Relaxed surfaces of CrVO3 (R-3)

Miller indices refer to the conventional cell with roughly a = 5.0 Å, c = 13.8 Å. A slab's termination, or an adsorbate's site, needn't be the most stable one. Unless it was free, the lattice is the bulk crystal's, which may come from another functional.

A (01-12) slab with OH added as an adsorbate (Cr8HO25V8, net moment 1 μB), relaxed in r2SCAN+U with the first 12 atoms held:
42
Lattice="4.9907 0 0 0 10.8628 0 0 0 20.4849" pbc="T T F"
O 1.683 0.442 6.081
O 0.813 3.137 6.124
O 1.683 5.873 6.082
O 0.813 8.569 6.126
V 2.367 4.088 6.477
V 2.368 9.52 6.478
Cr 0.092 1.381 6.57
Cr 0.093 6.813 6.571
O 3.457 2.5 7.054
O 4.026 5.247 7.089
O 3.457 7.932 7.054
O 4.026 10.679 7.09
Cr 2.496 0.923 7.835
V 4.964 3.704 7.849
Cr 2.499 6.357 7.834
V 4.959 9.127 7.852
O 0.779 1.798 8.317
O 1.727 4.56 8.313
O 0.78 7.233 8.299
O 1.72 9.988 8.325
O 3.25 0.878 9.673
O 4.212 3.662 9.675
O 3.25 6.361 9.672
O 4.193 9.065 9.692
V 0.007 1.75 10.128
Cr 2.487 4.544 10.14
V 4.958 7.158 10.108
Cr 2.453 9.936 10.166
O 0.962 5.646 10.827
O 0.931 0.187 10.897
O 1.522 2.954 10.917
O 1.448 8.357 10.924
Cr 4.908 4.077 11.422
Cr 4.86 9.51 11.433
V 2.611 1.37 11.513
V 2.568 6.782 11.717
O 4.168 2.32 11.852
O 3.295 5.001 11.882
O 4.054 7.718 11.905
O 3.27 10.44 11.911
H 0.811 7.185 13.237
O 1.677 6.75 13.283

A (01-12) slab with O2H added as an adsorbate (Cr8HO26V8, net moment 1 μB), relaxed in r2SCAN+U with the first 12 atoms held:
43
Lattice="4.9907 0 0 0 10.8628 0 0 0 20.4849" pbc="T T F"
O 1.683 0.442 6.081
O 0.813 3.137 6.124
O 1.683 5.873 6.082
O 0.813 8.569 6.126
V 2.367 4.088 6.477
V 2.368 9.52 6.478
Cr 0.092 1.381 6.57
Cr 0.093 6.813 6.571
O 3.457 2.5 7.054
O 4.026 5.247 7.089
O 3.457 7.932 7.054
O 4.026 10.679 7.09
Cr 2.497 0.923 7.835
Cr 2.502 6.357 7.834
V 4.96 3.701 7.851
V 4.962 9.129 7.853
O 0.779 1.798 8.319
O 1.719 4.56 8.316
O 0.781 7.227 8.308
O 1.724 9.987 8.322
O 3.254 0.878 9.67
O 4.201 3.658 9.676
O 3.25 6.336 9.66
O 4.209 9.072 9.686
V 0.009 1.742 10.134
Cr 2.476 4.544 10.137
V 4.975 7.158 10.105
Cr 2.478 9.932 10.157
O 0.952 0.184 10.9
O 1.514 2.95 10.927
O 0.956 5.634 10.894
O 1.508 8.33 10.901
Cr 4.899 4.067 11.422
Cr 4.893 9.49 11.437
V 2.611 1.353 11.513
V 2.578 6.78 11.691
O 4.16 2.314 11.855
O 3.283 5.032 11.874
O 4.116 7.727 11.873
O 3.301 10.429 11.899
O 2.005 6.982 13.38
H 3.81 7.162 13.922
O 3.002 6.883 14.395

A (01-12) slab with OH added as an adsorbate (Cr8HO25V8, net moment 1 μB), relaxed in r2SCAN+U with the first 12 atoms held:
42
Lattice="4.9907 0 0 0 10.8628 0 0 0 20.4849" pbc="T T F"
O 1.683 0.442 6.081
O 0.813 3.137 6.124
O 1.683 5.873 6.082
O 0.813 8.569 6.126
V 2.367 4.088 6.477
V 2.368 9.52 6.478
Cr 0.092 1.381 6.57
Cr 0.093 6.813 6.571
O 3.457 2.5 7.054
O 4.026 5.247 7.089
O 3.457 7.932 7.054
O 4.026 10.679 7.09
Cr 2.506 0.918 7.837
V 4.962 3.693 7.849
Cr 2.499 6.353 7.81
V 4.982 9.125 7.886
O 0.782 1.805 8.315
O 1.723 4.56 8.317
O 0.782 7.202 8.32
O 1.725 9.978 8.317
O 3.274 0.87 9.664
O 4.204 3.659 9.661
O 3.272 6.328 9.653
O 4.212 9.016 9.662
V 0.033 1.709 10.145
Cr 2.479 4.491 10.138
V 0.009 7.242 10.123
Cr 2.533 9.927 10.149
O 0.991 0.191 10.868
O 1.531 2.955 10.924
O 0.97 5.693 10.922
O 1.569 8.316 10.861
Cr 4.908 4.063 11.404
V 2.701 6.794 11.418
V 2.617 1.328 11.528
Cr 0.023 9.522 11.659
O 4.182 2.323 11.829
O 3.292 5.01 11.852
O 4.08 7.685 11.929
O 3.306 10.412 11.889
H 1.74 9.808 13.188
O 0.789 9.666 13.309

A (01-12) slab with O2H added as an adsorbate (Cr8HO26V8, net moment 1 μB), relaxed in r2SCAN+U with the first 12 atoms held:
43
Lattice="4.9907 0 0 0 10.8628 0 0 0 20.4849" pbc="T T F"
O 1.683 0.442 6.081
O 0.813 3.137 6.124
O 1.683 5.873 6.082
O 0.813 8.569 6.126
V 2.367 4.088 6.477
V 2.368 9.52 6.478
Cr 0.092 1.381 6.57
Cr 0.093 6.813 6.571
O 3.457 2.5 7.054
O 4.026 5.247 7.089
O 3.457 7.932 7.054
O 4.026 10.679 7.09
Cr 2.506 0.925 7.814
Cr 2.497 6.347 7.844
V 4.971 3.707 7.864
V 4.961 9.117 7.871
O 0.793 1.793 8.314
O 1.727 4.544 8.329
O 0.773 7.211 8.304
O 1.725 9.997 8.312
O 4.2 9.085 9.649
O 3.285 0.929 9.681
O 4.227 3.627 9.701
O 3.233 6.295 9.679
V 0.082 1.739 10.139
V 4.958 7.169 10.103
Cr 2.511 9.91 10.094
Cr 2.482 4.524 10.194
O 1.52 8.361 10.762
O 1.013 0.216 10.89
O 0.93 5.617 10.905
O 1.546 2.889 10.985
V 2.711 1.261 11.471
Cr 4.878 4.09 11.454
V 2.54 6.869 11.579
Cr 0.062 9.423 11.586
O 4.164 7.721 11.822
O 4.106 2.293 11.869
O 3.281 5.005 11.912
O 3.322 10.481 11.889
O 0.918 9.268 13.268
O 1.816 8.104 13.377
H 2.639 8.576 13.585
